Relaxed structures from a DFT study of these cases:
- the reaction OH* + PhSH → SPh* + H2O (PhSH = benzenethiol) on amorphous HfO2 with 6.7 OH per nm²
- the reaction PhSH → SPh* + H* (by S-H scission; PhSH = benzenethiol) on amorphous HfO2 with 6.7 OH per nm²
- benzenethiol adsorbed on amorphous HfO2 with 6.7 OH per nm²

They can include metastable forms and reference structures, such as a clean host or a free molecule. Learned potentials proposed many of the starting structures, and made any amorphous part.

A slab (C6H18Hf28O62S), relaxed in r2SCAN+rVV10 with the first 49 atoms held:
115
Lattice="11.0452 0 0 -0.3012 10.8186 0 0 0 32.5" pbc="T T F"
H 3.936 6.808 6
O 4.147 7.473 6.655
H 0.503 1.544 7.021
H 2.618 3.776 7.005
O 1.034 0.885 7.479
O 1.971 3.436 7.627
H 6.892 8.544 7.691
O 1.544 9.102 7.869
O 9.528 8.735 8.066
Hf 3.057 7.979 8.209
H 4.377 10.627 8.22
O 2.018 6.307 8.3
O 4.565 9.685 8.312
O 6.901 8.257 8.61
Hf -0.088 9.996 8.559
O 10.165 4.413 8.75
Hf 2.333 1.742 8.914
O 4.261 1.958 8.916
Hf 1.026 4.792 8.981
H 6.879 6.044 8.958
O 9.872 0.572 9.287
O 6.962 5.309 9.578
O 7.571 2.533 9.751
Hf 8.725 8.243 9.782
O 1.72 0.124 9.932
Hf 5.617 9.168 10.042
O 1.548 3.061 10.13
Hf 8.717 4.309 10.109
O 3.958 7.954 10.117
Hf 5.618 2.347 10.356
O 9.403 6.454 10.389
O 10.53 9.066 10.431
O 5.564 0.263 10.567
Hf 8.797 1.012 10.78
O 7.66 9.826 10.836
O 0.983 5.385 10.872
O 5.046 4.194 10.951
O 6.887 7.56 10.973
O 9.74 2.813 11.216
Hf 6.206 5.764 11.69
O 1.466 8.172 11.661
Hf 0.733 10.249 11.7
Hf -0.152 6.857 11.828
Hf 0.517 3.438 11.92
O 7.726 4.499 11.956
O 4.279 2.079 12.061
O 6.846 1.814 12.203
Hf 3.387 7.977 12.179
O 5.192 9.052 12.168
O 9.948 0.169 12.268
O 0.979 1.476 12.337
O 4.183 6.118 12.334
Hf 5.159 0.302 12.642
O 10.287 5.037 12.586
O 2.793 10.182 12.55
Hf 7.391 8.699 12.748
Hf 4.03 3.999 12.777
O 9.406 8.107 12.793
O 2.088 3.888 13.147
O 6.771 6.866 13.483
O 6.703 10.459 13.482
Hf 7.472 3.129 13.603
O 5.779 4.273 13.608
O 0.447 9.906 13.726
O 0.402 6.862 13.904
Hf 10.786 1.064 13.988
O -0.07 3.152 14.207
O 3.018 8.108 14.24
O 8.86 1.743 14.286
O 4.453 0.096 14.54
Hf 10.226 5.148 14.568
O 8.267 4.714 14.811
Hf 10.162 8.605 14.754
Hf 2.249 10.08 14.761
H 5.761 4.912 14.922
O 7.913 8.751 14.864
O 6.524 1.871 15.015
O 3.195 5.203 15.014
Hf 7.904 0.151 15.143
O 1.565 1.221 15.066
Hf 1.861 3.326 15.143
O 3.891 2.85 15.233
Hf 7.432 6.665 15.37
Hf 1.932 6.79 15.364
O 9.615 10.519 15.391
O 9.462 6.835 15.545
O 0.742 5.042 15.809
O 5.849 5.357 15.843
O 0.989 8.621 15.854
Hf 4.92 1.338 16.069
O 3.111 10.696 16.706
O 6.603 0.059 16.768
Hf 4.175 4.655 16.824
O 2.336 3.568 17.226
O 2.977 6.475 17.165
H 6.265 9.996 17.208
H 2.508 10.797 17.448
S 6.452 7.84 17.526
O 5.013 2.777 17.577
H 1.656 4.137 17.607
H 3.089 6.961 17.983
H 7.416 5.212 18.146
C 8.016 7.28 18.147
C 8.242 5.902 18.288
H 8.901 9.236 18.285
H 5.397 2.947 18.442
C 9.071 8.17 18.39
O 4.885 5.174 18.606
C 9.508 5.432 18.625
H 9.671 4.365 18.723
C 10.326 7.69 18.727
H 5.208 6.069 18.764
C 10.554 6.32 18.834
H 0.093 8.389 18.886
H 0.496 5.953 19.092

A slab (C6H18Hf28O62S), relaxed in r2SCAN+rVV10 with the first 49 atoms held:
115
Lattice="11.0452 0 0 -0.3012 10.8186 0 0 0 32.5" pbc="T T F"
H 3.936 6.808 6
O 4.146 7.474 6.655
H 0.503 1.544 7.021
H 2.618 3.776 7.005
O 1.034 0.885 7.479
O 1.971 3.436 7.627
H 6.892 8.544 7.691
O 1.544 9.102 7.87
O 9.528 8.735 8.066
Hf 3.057 7.979 8.209
H 4.377 10.627 8.22
O 2.018 6.307 8.3
O 4.565 9.685 8.312
O 6.901 8.256 8.61
Hf -0.088 9.996 8.558
O 10.165 4.413 8.75
Hf 2.333 1.742 8.914
O 4.261 1.958 8.916
Hf 1.026 4.792 8.981
H 6.879 6.044 8.958
O 9.872 0.572 9.287
O 6.962 5.309 9.578
O 7.57 2.533 9.751
Hf 8.725 8.243 9.782
O 1.72 0.124 9.932
Hf 5.617 9.168 10.042
O 1.548 3.061 10.13
Hf 8.717 4.309 10.109
O 3.958 7.954 10.117
Hf 5.618 2.347 10.356
O 9.403 6.454 10.39
O 10.53 9.066 10.431
O 5.564 0.263 10.567
Hf 8.797 1.012 10.78
O 7.66 9.826 10.836
O 0.983 5.385 10.872
O 5.046 4.194 10.951
O 6.887 7.56 10.973
O 9.74 2.813 11.216
Hf 6.206 5.764 11.69
O 1.466 8.172 11.661
Hf 0.732 10.249 11.7
Hf -0.152 6.857 11.828
Hf 0.517 3.438 11.92
O 7.726 4.499 11.956
O 4.279 2.08 12.061
O 6.846 1.814 12.203
Hf 3.387 7.977 12.179
O 5.192 9.052 12.168
O 9.951 0.169 12.264
O 0.981 1.478 12.337
O 4.178 6.116 12.334
O 2.793 10.181 12.546
Hf 5.153 0.298 12.638
O 10.287 5.037 12.585
Hf 7.393 8.695 12.745
Hf 4.033 3.997 12.787
O 9.411 8.1 12.803
O 2.086 3.898 13.151
O 6.765 6.873 13.462
O 6.703 10.458 13.483
Hf 7.463 3.129 13.605
O 5.78 4.287 13.626
O 0.446 9.905 13.725
O 0.409 6.854 13.908
Hf 10.782 1.067 13.985
O -0.068 3.155 14.209
O 3.018 8.109 14.242
O 8.855 1.745 14.281
O 4.445 0.103 14.534
Hf 10.246 5.145 14.567
O 8.278 4.723 14.811
Hf 10.17 8.608 14.765
Hf 2.246 10.08 14.759
H 5.71 5.033 14.916
O 7.916 8.738 14.861
O 6.537 1.865 15.048
O 3.201 5.209 15.025
Hf 7.9 0.141 15.142
O 1.56 1.223 15.067
Hf 1.868 3.324 15.145
O 3.891 2.844 15.194
Hf 7.48 6.651 15.345
Hf 1.934 6.794 15.371
O 9.612 10.521 15.369
O 9.492 6.827 15.583
O 0.748 5.037 15.822
O 5.819 5.472 15.836
O 0.989 8.624 15.847
Hf 4.904 1.343 16.062
O 3.094 10.703 16.702
O 6.238 10.784 16.726
Hf 4.182 4.687 16.843
H 6.156 9.896 17.129
O 2.366 3.567 17.228
O 2.956 6.477 17.182
H 2.48 10.781 17.438
O 5.036 2.799 17.552
H 1.679 4.118 17.622
S 6.948 7.639 17.697
H 3.058 6.948 18.011
C 8.553 8.128 18.291
H 8.134 10.237 18.294
H 5.467 2.982 18.392
H 9.269 6.109 18.457
C 8.875 9.471 18.492
O 4.928 5.24 18.578
C 9.513 7.156 18.598
H 5.494 6 18.761
C 10.133 9.834 18.964
H 10.664 0.065 19.108
C 10.764 7.523 19.068
C 0.038 8.865 19.249
H 0.447 6.752 19.297
H 1.016 9.149 19.621

A slab (C6H20Hf28O63S), relaxed in r2SCAN+rVV10 with the first 49 atoms held:
118
Lattice="11.0452 0 0 -0.3012 10.8186 0 0 0 32.5" pbc="T T F"
H 3.936 6.808 6
O 4.147 7.473 6.655
H 0.503 1.544 7.021
H 2.618 3.776 7.005
O 1.034 0.885 7.479
O 1.971 3.436 7.627
H 6.892 8.544 7.691
O 1.544 9.102 7.869
O 9.528 8.735 8.066
Hf 3.057 7.979 8.209
H 4.377 10.627 8.22
O 2.018 6.307 8.3
O 4.565 9.685 8.312
O 6.901 8.257 8.61
Hf -0.088 9.996 8.559
O 10.165 4.413 8.75
Hf 2.333 1.742 8.914
O 4.261 1.958 8.916
Hf 1.026 4.792 8.981
H 6.879 6.044 8.958
O 9.872 0.572 9.287
O 6.962 5.309 9.578
O 7.571 2.533 9.751
Hf 8.725 8.243 9.782
O 1.72 0.124 9.932
Hf 5.617 9.168 10.042
O 1.548 3.061 10.13
Hf 8.717 4.309 10.109
O 3.958 7.954 10.117
Hf 5.618 2.347 10.356
O 9.403 6.454 10.389
O 10.53 9.066 10.431
O 5.564 0.263 10.567
Hf 8.797 1.012 10.78
O 7.66 9.826 10.836
O 0.983 5.385 10.872
O 5.046 4.194 10.951
O 6.887 7.56 10.973
O 9.74 2.813 11.216
Hf 6.206 5.764 11.69
O 1.466 8.172 11.661
Hf 0.733 10.249 11.7
Hf -0.152 6.857 11.828
Hf 0.517 3.438 11.92
O 7.726 4.499 11.956
O 4.279 2.079 12.061
O 6.846 1.814 12.203
Hf 3.387 7.977 12.179
O 5.192 9.052 12.168
O 9.989 0.163 12.237
O 1.002 1.495 12.35
O 4.183 6.123 12.345
Hf 5.168 0.297 12.633
O 10.288 5.044 12.6
O 2.788 10.182 12.55
Hf 4.043 3.964 12.822
O 9.409 8.102 12.799
Hf 7.382 8.709 12.757
O 2.075 3.98 13.15
O 6.762 6.894 13.48
O 6.695 10.468 13.516
Hf 7.497 3.142 13.57
O 5.818 4.311 13.597
O 0.447 9.91 13.73
O 0.392 6.878 13.925
Hf 10.783 1.064 13.977
O 8.853 1.716 14.184
O -0.07 3.156 14.214
O 3.005 8.12 14.249
O 4.447 0.099 14.522
Hf 10.251 5.158 14.585
Hf 10.152 8.609 14.751
Hf 2.246 10.092 14.754
O 3.889 2.831 14.923
O 8.321 4.658 14.87
H 5.828 4.88 14.921
O 7.95 8.776 14.858
O 1.548 1.235 15.077
O 6.557 1.92 15.066
Hf 1.869 3.322 15.108
O 3.236 5.26 15.074
Hf 7.913 0.177 15.183
Hf 7.442 6.719 15.393
Hf 1.916 6.821 15.381
O 9.631 10.535 15.396
O 9.479 6.839 15.629
O 0.773 5.025 15.821
O 5.913 5.322 15.851
O 0.985 8.639 15.87
Hf 4.861 1.419 15.982
H 8.572 3.32 16.476
O 6.114 10.739 16.639
O 3.056 10.815 16.7
Hf 4.21 4.82 16.834
H 5.964 9.822 16.922
O 6.686 7.638 16.991
O 2.575 3.44 17.131
O 2.918 6.531 17.208
H 2.673 0.242 17.332
S 8.459 2.261 17.321
O 5.156 2.953 17.469
H 6.112 7.146 17.598
H 6.076 3.02 17.757
H 1.903 3.674 17.785
H 10.461 0.313 17.892
H 3.086 7.026 18.013
C 9.999 2.391 18.195
C 10.751 1.232 18.389
O 4.914 5.697 18.516
H 9.816 4.495 18.619
C 10.397 3.594 18.779
H 5.557 5.244 19.067
C 0.829 1.273 19.206
H 1.396 0.365 19.377
C 0.488 3.626 19.579
C 1.219 2.463 19.809
H 0.793 4.561 20.035
H 2.099 2.492 20.439

A slab (C6H20Hf28O63S), relaxed in r2SCAN+rVV10 with the first 49 atoms held:
118
Lattice="11.0452 0 0 -0.3012 10.8186 0 0 0 32.5" pbc="T T F"
H 3.936 6.808 6
O 4.147 7.473 6.655
H 0.503 1.544 7.021
H 2.618 3.776 7.005
O 1.034 0.885 7.479
O 1.971 3.436 7.627
H 6.892 8.544 7.691
O 1.544 9.102 7.869
O 9.528 8.735 8.066
Hf 3.057 7.979 8.209
H 4.377 10.627 8.22
O 2.018 6.307 8.3
O 4.565 9.685 8.312
O 6.901 8.257 8.61
Hf -0.088 9.996 8.559
O 10.165 4.413 8.75
Hf 2.333 1.742 8.914
O 4.261 1.958 8.916
Hf 1.026 4.792 8.981
H 6.879 6.044 8.958
O 9.872 0.572 9.287
O 6.962 5.309 9.578
O 7.571 2.533 9.751
Hf 8.725 8.243 9.782
O 1.72 0.124 9.932
Hf 5.617 9.168 10.042
O 1.548 3.061 10.13
Hf 8.717 4.309 10.109
O 3.958 7.954 10.117
Hf 5.618 2.347 10.356
O 9.403 6.454 10.389
O 10.53 9.066 10.431
O 5.564 0.263 10.567
Hf 8.797 1.012 10.78
O 7.66 9.826 10.836
O 0.983 5.385 10.872
O 5.046 4.194 10.951
O 6.887 7.56 10.973
O 9.74 2.813 11.216
Hf 6.206 5.764 11.69
O 1.466 8.172 11.661
Hf 0.733 10.249 11.7
Hf -0.152 6.857 11.828
Hf 0.517 3.438 11.92
O 7.726 4.499 11.956
O 4.279 2.079 12.061
O 6.846 1.814 12.203
Hf 3.387 7.977 12.179
O 5.192 9.052 12.168
O 9.964 0.161 12.26
O 0.982 1.477 12.338
O 4.172 6.112 12.327
Hf 5.171 0.302 12.628
O 10.302 5.039 12.606
O 2.8 10.17 12.552
Hf 4.016 4.006 12.747
O 9.415 8.104 12.777
Hf 7.384 8.674 12.759
O 2.089 3.836 13.169
O 6.779 6.858 13.479
O 6.686 10.448 13.498
Hf 7.483 3.143 13.613
O 5.75 4.239 13.62
O 0.461 9.908 13.731
O 0.41 6.874 13.907
Hf 10.786 1.064 13.987
O 8.854 1.726 14.235
O -0.081 3.15 14.238
O 3.025 8.102 14.242
O 4.415 0.199 14.515
Hf 10.194 5.159 14.594
Hf 10.157 8.604 14.736
Hf 2.258 10.084 14.747
O 8.259 4.698 14.784
O 7.987 8.788 14.843
H 5.784 4.909 14.878
O 3.193 5.165 14.987
Hf 7.921 0.137 15.136
O 1.571 1.222 15.079
O 6.576 1.89 15.122
Hf 1.825 3.312 15.166
O 3.886 2.85 15.378
Hf 1.914 6.807 15.359
O 9.644 10.54 15.403
Hf 7.377 6.768 15.48
O 9.46 6.86 15.556
O 0.748 5.059 15.815
O 5.845 5.322 15.831
O 1.012 8.603 15.869
Hf 4.965 1.273 16.109
O 6.003 8.029 16.348
H 5.145 7.653 16.57
Hf 4.176 4.575 16.683
H 6.051 9.663 16.712
O 3.135 10.63 16.701
O 6.221 10.655 16.66
H 7.74 3.662 16.991
O 3.128 6.461 17.108
H 9.248 1.719 17.304
O 2.354 3.599 17.268
H 2.553 10.62 17.464
O 5.124 2.785 17.62
C 8.594 3.74 17.654
H 1.64 4.109 17.672
C 9.453 2.657 17.812
H 3.177 6.882 17.969
H 5.952 2.9 18.097
S 7.801 6.365 18.129
C 8.858 4.958 18.298
H 6.078 5.716 18.45
C 10.583 2.756 18.616
O 5.083 5.359 18.582
H 0.203 1.91 18.731
C 10 5.05 19.103
C 10.846 3.961 19.264
H 5.121 4.767 19.34
H 10.211 5.988 19.603
H 0.671 4.05 19.906
